Relaxed structures from a DFT study of one Sb atom on free-standing monolayer 1T-SnS2 with one S vacancy in the upper face

They can include metastable forms and reference structures, such as a clean host or a free molecule. Learned potentials proposed many of the starting structures, and made any amorphous part.

A slab (S31SbSn16, net moment 1 μB), relaxed in r2SCAN+rVV10:
48
Lattice="14.6204 0 0 -7.3102 12.6617 0 0 0 17" pbc="T T F"
S -0.065 2.372 6.719
S -5.357 11.457 6.676
S 5.324 11.52 6.936
S 3.791 2.182 6.989
S -1.862 5.306 7.05
S 7.286 8.349 6.995
S -3.648 8.427 7.013
S 7.354 2.109 7.125
S 9.146 5.236 7.08
S 1.836 5.266 7.126
S 5.487 5.263 7.101
S 3.619 8.411 7.1
S -0.009 8.452 7.074
S -1.827 11.637 7.099
S 1.798 11.613 7.115
S 11.036 2.057 7.218
Sn 1.718 1.027 7.547
Sn 7.217 10.491 8.292
Sn -0.063 4.253 8.497
Sn -1.832 7.393 8.52
Sn 9.136 7.382 8.495
Sn -3.652 10.515 8.456
Sn 3.641 10.546 8.547
Sn 9.175 1.038 8.627
Sn 5.535 1.061 8.574
Sn 7.337 4.225 8.568
Sn 10.974 4.216 8.584
Sn 3.672 4.252 8.576
Sn 1.812 7.398 8.576
Sn 5.458 7.38 8.556
Sn 0.009 10.541 8.573
Sn 12.859 0.968 8.709
S -5.473 9.568 9.901
S 5.467 3.16 10.018
S -0.016 6.334 9.998
S 7.313 6.351 9.998
S 10.927 6.379 9.986
S -1.865 9.496 9.983
S 1.827 9.489 10.036
S 5.479 9.489 9.985
S 7.299 0.013 10.055
S 9.131 3.178 10.061
S -1.797 3.362 10.079
S 3.672 6.319 10.052
S 3.571 12.559 10.116
S 1.804 3.337 10.196
S -3.495 12.54 10.167
Sb 1.509 0.87 10.324

A slab (S31SbSn16, net moment 1 μB), relaxed in r2SCAN+rVV10:
48
Lattice="14.6204 0 0 -7.3102 12.6617 0 0 0 17" pbc="T T F"
S -5.457 11.466 6.573
S 7.255 8.236 6.713
S -3.639 8.422 6.807
S -1.735 11.604 6.793
S 3.64 2.117 6.859
S 7.353 2.11 6.926
S -0.08 2.255 6.864
S 9.107 5.22 6.884
S -1.85 5.304 6.915
S 0.05 8.435 6.901
S 5.426 5.218 6.958
S 1.799 5.263 7.013
S 3.675 8.454 6.97
S 1.928 11.631 6.953
S 5.543 11.717 7.002
S 11.035 2.073 7.061
Sn 1.804 0.884 7.888
Sn 7.311 10.319 7.971
Sn -3.57 10.533 8.207
Sn 5.534 1.012 8.338
Sn -1.817 7.405 8.344
Sn 9.138 7.364 8.276
Sn 0.051 10.548 8.349
Sn 7.284 4.193 8.399
Sn -0.078 4.276 8.425
Sn 10.915 4.274 8.412
Sn 5.435 7.325 8.401
Sn 1.824 7.393 8.444
Sn 9.182 1.058 8.458
Sn 3.631 4.182 8.469
Sn 3.698 10.576 8.458
Sn 12.855 1.185 8.659
S -5.546 9.64 9.627
S -3.553 12.547 9.676
S 7.311 6.351 9.804
S -3.723 6.46 9.82
S -1.845 9.495 9.768
S 5.616 9.518 9.769
S 0.037 12.654 9.839
S 5.482 3.095 9.872
S 9.087 3.195 9.887
S 3.657 6.329 9.934
S -0.047 6.382 9.875
S 1.861 9.505 9.884
S -1.949 3.422 9.979
S 3.657 12.629 9.981
S 1.558 3.234 10.125
Sb 0.626 0.946 10.427

A slab (S31SbSn16, net moment 1 μB), relaxed in r2SCAN+rVV10:
48
Lattice="14.6204 0 0 -7.3102 12.6617 0 0 0 17" pbc="T T F"
S 7.312 8.394 6.706
S -5.466 11.628 6.749
S -1.822 11.617 6.746
S 1.824 11.618 6.747
S 7.313 2.124 6.776
S -1.825 5.265 6.816
S 1.826 5.265 6.816
S 5.472 5.257 6.783
S 9.152 5.256 6.783
S -3.652 8.441 6.762
S 0.001 8.436 6.758
S 3.655 8.442 6.762
S 5.47 11.628 6.752
S 0.002 2.13 6.869
S 3.612 2.095 6.853
S 11.013 2.094 6.857
Sn 7.313 10.501 8.073
Sn 5.495 1.053 8.244
Sn 9.127 1.052 8.247
Sn -1.821 7.388 8.239
Sn 1.823 7.388 8.238
Sn 5.472 7.379 8.213
Sn 9.151 7.379 8.213
Sn -3.643 10.564 8.214
Sn 0.001 10.552 8.206
Sn 3.645 10.565 8.215
Sn 0.001 4.218 8.314
Sn 3.655 4.232 8.287
Sn 7.312 4.221 8.251
Sn 10.969 4.232 8.29
Sn 1.833 1.047 8.362
Sn 12.789 1.049 8.368
S 5.497 3.17 9.72
S 9.125 3.171 9.721
S -3.675 6.375 9.719
S 0.002 6.359 9.723
S 3.677 6.374 9.718
S 7.311 6.362 9.679
S -1.825 9.498 9.679
S 1.827 9.497 9.679
S 5.513 9.526 9.655
S 9.111 9.526 9.654
S -3.549 12.618 9.731
S 3.546 12.617 9.734
S -0.001 12.654 9.688
S -1.858 3.258 9.804
S 1.859 3.252 9.802
Sb -0.002 0.026 10.294

A slab (S31SbSn16, net moment 1 μB), relaxed in r2SCAN+rVV10:
48
Lattice="14.6204 0 0 -7.3102 12.6617 0 0 0 17" pbc="T T F"
Sb 7.154 12.576 6.197
S 0.078 2.156 7.271
S -5.407 11.656 7.271
S 5.351 11.533 7.39
S 3.805 2.2 7.589
S 1.798 5.295 7.738
S -1.828 11.576 7.738
S 7.364 2.113 7.759
S -1.837 5.274 7.756
S 5.51 5.326 7.759
S 9.133 5.276 7.79
S -3.662 8.437 7.756
S -0.012 8.437 7.777
S 3.634 8.485 7.836
S 1.853 11.571 7.837
S 11.009 2.076 7.868
S 7.3 8.5 7.867
Sn 1.921 1.112 8.819
Sn 5.504 1.056 9.156
Sn 3.664 4.244 9.156
Sn 7.311 4.224 9.245
Sn -1.844 7.379 9.227
Sn 1.812 7.377 9.243
Sn -0.018 10.547 9.243
Sn 9.143 1.055 9.277
Sn 10.958 4.208 9.259
Sn -0.032 4.295 9.266
Sn 5.482 7.395 9.276
Sn 9.121 7.39 9.257
Sn -3.609 10.49 9.267
Sn 12.841 1.004 9.4
Sn 3.539 10.487 9.435
Sn 7.288 10.624 9.397
S 3.565 0.011 10.524
S 1.789 3.086 10.524
S 5.446 3.146 10.646
S 7.253 0.016 10.688
S 9.117 3.167 10.733
S -0.001 6.337 10.717
S 3.639 6.278 10.689
S 7.299 6.316 10.732
S 10.948 6.324 10.69
S -1.824 9.496 10.717
S -1.803 3.301 10.751
S 1.735 9.445 10.789
S 5.368 9.448 10.802
S -5.355 9.453 10.75
S 3.553 12.591 10.803

A slab (S31SbSn16, net moment 1 μB), relaxed in r2SCAN+rVV10:
48
Lattice="14.6204 0 0 -7.3102 12.6617 0 0 0 17" pbc="T T F"
Sb 12.92 1.082 6.187
S 5.437 11.528 7.236
S 7.321 8.213 7.333
S -5.403 11.538 7.338
S 0.006 2.271 7.357
S 5.451 5.203 7.579
S 9.197 5.197 7.635
S 1.793 5.288 7.644
S -3.624 8.411 7.556
S 0.004 8.465 7.599
S 3.615 8.471 7.557
S -1.798 11.634 7.576
S 1.815 11.664 7.635
S 3.594 2.074 7.716
S 7.339 2.079 7.671
S -1.836 5.288 7.707
S 11.148 2.031 7.881
Sn 7.391 10.377 8.5
Sn 5.461 7.36 8.938
Sn 9.155 7.362 8.986
Sn -3.663 10.571 8.964
Sn 5.444 1.052 9.115
Sn 3.623 4.212 9.115
Sn 7.298 4.209 9.08
Sn -1.825 7.429 9.093
Sn 1.822 7.397 9.061
Sn -0.034 10.551 9.078
Sn 3.587 10.563 9.086
Sn 1.757 0.984 9.236
Sn 9.088 1.009 9.223
Sn -0.013 4.31 9.222
Sn 10.992 4.303 9.256
Sn 12.899 1.035 9.736
S 9.014 9.572 10.315
S 5.637 9.663 10.253
S 3.708 6.406 10.502
S 7.298 6.391 10.451
S -1.879 9.517 10.516
S 1.826 9.485 10.539
S 5.482 3.178 10.572
S 9.133 3.16 10.604
S -3.721 6.443 10.595
S 0.001 6.427 10.593
S -3.561 12.53 10.583
S -0.058 12.648 10.592
S 1.81 3.337 10.654
S 3.488 12.539 10.737
S -1.826 3.372 10.813

A slab (S31SbSn16, net moment 1 μB), relaxed in r2SCAN+rVV10:
48
Lattice="14.6204 0 0 -7.3102 12.6617 0 0 0 17" pbc="T T F"
Sb 0.001 0.186 6.198
S -5.486 11.519 7.263
S 5.488 11.522 7.269
S -0.002 2.269 7.396
S 7.311 8.258 7.579
S -3.624 8.452 7.731
S 3.627 8.453 7.734
S -1.824 11.613 7.75
S 7.311 2.11 7.784
S 5.456 5.223 7.753
S 9.167 5.223 7.751
S -1.779 5.268 7.831
S 1.782 5.268 7.833
S 0.002 8.451 7.772
S 1.828 11.612 7.751
S 3.6 2.086 7.866
S 11.023 2.084 7.865
Sn 7.312 10.434 8.805
Sn 5.47 7.362 9.148
Sn 9.153 7.362 9.146
Sn 7.312 4.215 9.238
Sn -1.828 7.399 9.238
Sn 1.831 7.399 9.239
Sn 0.001 10.566 9.221
Sn 5.474 1.065 9.253
Sn 9.149 1.065 9.253
Sn 3.65 4.213 9.273
Sn 10.973 4.213 9.272
Sn -3.576 10.539 9.26
Sn 3.578 10.54 9.265
Sn 1.758 1.037 9.404
Sn 12.865 1.037 9.401
Sn 0.001 4.346 9.43
S 5.542 9.568 10.515
S 9.083 9.567 10.513
S 7.312 6.371 10.637
S 7.311 0.015 10.684
S 5.494 3.179 10.728
S 9.128 3.179 10.727
S 3.698 6.37 10.684
S 10.925 6.37 10.682
S -1.824 9.49 10.71
S 1.824 9.49 10.712
S -3.547 12.569 10.748
S 3.55 12.571 10.75
S -1.816 3.291 10.802
S 1.816 3.289 10.802
S 0.001 6.431 10.783

A slab (S31SbSn16, net moment 1 μB), relaxed in r2SCAN+rVV10:
48
Lattice="14.6204 0 0 -7.3102 12.6617 0 0 0 17" pbc="T T F"
S -0.038 2.355 6.53
S 5.346 11.552 6.506
S -5.324 11.512 6.733
S 10.877 2.159 6.827
S 7.323 8.363 6.804
S 3.647 8.456 6.836
S 7.286 2.106 6.948
S 5.468 5.238 6.886
S 9.142 5.249 6.922
S 1.835 5.294 6.871
S -3.623 8.412 6.909
S -0.003 8.463 6.889
S -1.799 11.616 6.926
S 1.821 11.641 6.934
S 3.572 2.061 7.013
S -1.843 5.278 6.955
Sb 12.903 1.033 7.588
Sn 7.405 10.502 8.114
Sn 1.823 7.399 8.328
Sn 5.476 7.385 8.3
Sn -3.645 10.547 8.35
Sn 3.64 10.534 8.315
Sn 5.439 1.041 8.431
Sn 9.088 1.054 8.431
Sn 3.632 4.214 8.386
Sn 7.279 4.226 8.377
Sn 0.036 4.261 8.353
Sn 10.953 4.262 8.429
Sn -1.818 7.404 8.396
Sn 9.155 7.385 8.362
Sn -0.013 10.546 8.396
Sn 1.752 0.952 8.5
S 5.481 9.568 9.718
S 9.145 3.166 9.85
S 0.02 6.358 9.822
S 3.684 6.374 9.789
S 7.299 6.356 9.803
S 1.852 9.485 9.808
S 9.132 9.501 9.792
S 7.293 0.014 9.881
S 5.476 3.179 9.863
S 1.786 3.334 9.886
S 10.93 6.347 9.875
S -1.838 9.498 9.852
S 3.511 12.549 9.95
S -3.597 12.571 9.913
S -1.804 3.351 9.975
Sn 13.191 0.843 10.494

A slab (S31SbSn16, net moment 1 μB), relaxed in r2SCAN+rVV10:
48
Lattice="14.6204 0 0 -7.3102 12.6617 0 0 0 17" pbc="T T F"
Sb 12.83 1.034 6.601
S 0.379 2.524 6.997
S 5.317 11.076 7.005
S 10.665 2.286 7.102
S 3.712 2.146 7.416
S 7.282 2.116 7.427
S -1.837 5.331 7.389
S 5.496 5.272 7.435
S 9.121 5.301 7.426
S 1.87 5.368 7.42
S 3.6 8.365 7.425
S 7.31 8.38 7.421
S -0.03 8.463 7.441
S -5.526 11.632 7.379
S 1.778 11.591 7.393
S -3.688 8.478 7.454
S -1.872 11.621 7.455
Sn 1.828 1.162 8.745
Sn 9.144 1.047 8.807
Sn 10.978 4.224 8.805
Sn 0.033 4.289 8.792
Sn 3.615 10.493 8.801
Sn 7.221 10.502 8.754
Sn 5.478 1.067 8.926
Sn 7.318 4.218 8.9
Sn 3.667 4.253 8.906
Sn -1.849 7.429 8.902
Sn 1.813 7.397 8.932
Sn 5.463 7.363 8.91
Sn 9.128 7.388 8.926
Sn -3.706 10.584 8.914
Sn -0.046 10.554 8.905
Sn 13.271 0.783 9.393
S -1.758 3.133 10.233
S 3.722 12.625 10.236
S 3.589 0.031 10.344
S 7.348 0.019 10.349
S 9.204 3.13 10.292
S 1.798 3.246 10.327
S -0.032 6.329 10.348
S 10.971 6.292 10.347
S 5.402 9.484 10.334
S 9.082 9.542 10.346
S 5.498 3.18 10.379
S 3.677 6.32 10.399
S 7.309 6.313 10.38
S -1.875 9.526 10.384
S 1.814 9.528 10.352

A slab (S31SbSn16, net moment 1 μB), relaxed in r2SCAN+rVV10:
48
Lattice="14.6204 0 0 -7.3102 12.6617 0 0 0 17" pbc="T T F"
S 0.007 3.374 6.294
Sb -0.003 1.069 6.555
S 3.86 2.164 7.356
S 10.753 2.165 7.354
S -1.962 5.52 7.508
S 1.96 5.522 7.508
S -5.351 11.244 7.517
S 5.349 11.245 7.519
S 7.307 2.095 7.601
S 5.529 5.311 7.639
S 9.088 5.311 7.639
S -0.002 8.473 7.742
S -1.823 11.551 7.701
S 1.82 11.552 7.701
S -3.636 8.405 7.753
S 3.633 8.407 7.754
S 7.309 8.378 7.768
Sn 2.021 0.999 8.523
Sn 12.591 1.001 8.52
Sn -0.001 4.353 8.639
Sn 3.651 4.239 8.948
Sn 10.966 4.239 8.948
Sn 5.502 1.038 9.038
Sn 9.112 1.038 9.038
Sn 7.308 4.2 9.107
Sn 7.311 10.474 9.134
Sn -1.838 7.399 9.2
Sn 1.835 7.4 9.2
Sn 5.469 7.352 9.234
Sn 9.149 7.35 9.233
Sn -3.66 10.475 9.192
Sn -0.002 10.542 9.195
Sn 3.657 10.476 9.193
S -1.687 3.065 10.065
S 1.685 3.065 10.066
S 3.467 0.085 10.391
S 11.148 0.087 10.39
S 5.416 3.12 10.488
S 9.201 3.12 10.488
S -0.002 6.182 10.489
S 7.307 0.036 10.586
S 3.643 6.203 10.614
S 10.974 6.202 10.614
S 7.308 6.243 10.655
S -5.444 9.438 10.706
S 5.441 9.44 10.706
S -1.826 9.508 10.691
S 1.822 9.509 10.692

A slab (S31SbSn16, net moment 1 μB), relaxed in r2SCAN+rVV10:
48
Lattice="14.6204 0 0 -7.3102 12.6617 0 0 0 17" pbc="T T F"
S 4.408 10.984 6.292
Sb 6.404 12.138 6.553
S 10.83 2.276 7.35
S 7.382 8.249 7.354
S 0.263 2.419 7.521
S 3.524 8.212 7.505
S 1.565 11.611 7.503
S -5.089 11.685 7.519
S 7.272 2.146 7.635
S 5.49 5.228 7.636
S 9.166 5.296 7.597
S -1.766 5.32 7.701
S -0.012 8.436 7.74
S -3.588 8.476 7.699
S 3.722 2.152 7.768
S 1.86 5.321 7.755
S -1.772 11.618 7.751
Sn 12.759 1.268 8.516
Sn 7.473 10.422 8.525
Sn 3.558 10.496 8.635
Sn 9.141 1.055 8.942
Sn 5.48 7.39 8.945
Sn 10.984 4.262 9.034
Sn 9.178 7.387 9.035
Sn 1.909 1.104 9.137
Sn 7.344 4.242 9.103
Sn 5.535 1.074 9.23
Sn 0.083 4.268 9.198
Sn 3.694 4.26 9.233
Sn -1.804 7.403 9.195
Sn 1.836 7.383 9.199
Sn -3.576 10.604 9.192
Sn 0 10.565 9.196
S 5.513 9.677 10.065
S 3.831 12.601 10.059
S 12.824 2.973 10.389
S 8.987 9.623 10.39
S 9.226 3.144 10.484
S 7.333 6.42 10.484
S 1.972 9.583 10.485
S 7.445 0.067 10.609
S 10.949 6.325 10.584
S 3.777 6.415 10.612
S 3.744 0.005 10.705
S 1.874 3.241 10.708
S 5.575 3.221 10.652
S 0.003 6.342 10.692
S -1.82 9.5 10.689

A slab (S31SbSn16, net moment 1 μB), relaxed in r2SCAN+rVV10:
48
Lattice="14.6204 0 0 -7.3102 12.6617 0 0 0 17" pbc="T T F"
Sb 0.706 0.608 6.052
S 5.357 11.51 7.392
S -0.109 2.29 7.524
S 7.275 8.184 7.485
S -5.575 11.562 7.454
S 3.586 8.394 7.693
S 1.723 11.642 7.706
S 7.237 2.109 7.836
S 10.95 2.113 7.824
S 5.405 5.183 7.797
S 9.148 5.222 7.761
S -3.641 8.496 7.771
S -0.044 8.473 7.794
S -1.891 11.641 7.837
S -1.801 5.295 7.852
S 1.781 5.263 7.893
S 3.49 2.06 8.04
Sn 7.182 10.354 8.616
Sn 5.429 7.35 9.133
Sn 9.132 7.372 9.133
Sn 3.623 10.585 9.065
Sn 9.122 1.062 9.25
Sn -0.002 10.577 9.247
Sn 12.822 1.011 9.253
Sn 7.297 4.218 9.269
Sn 10.965 4.219 9.272
Sn -1.849 7.409 9.266
Sn 1.812 7.427 9.261
Sn 5.437 1.078 9.368
Sn 3.625 4.227 9.382
Sn -3.586 10.556 9.355
Sn 0.002 4.359 9.462
Sn 1.702 1.05 9.713
S 5.586 9.599 10.429
S 8.944 9.667 10.421
S 7.292 6.404 10.626
S 7.313 0.01 10.731
S 9.131 3.183 10.734
S 3.693 6.416 10.73
S 10.895 6.389 10.694
S 1.874 9.544 10.654
S 3.548 12.552 10.678
S 5.494 3.208 10.812
S -1.825 3.262 10.768
S -0.021 6.455 10.81
S -1.823 9.489 10.765
S 1.812 3.363 10.948
S -3.56 12.567 10.901
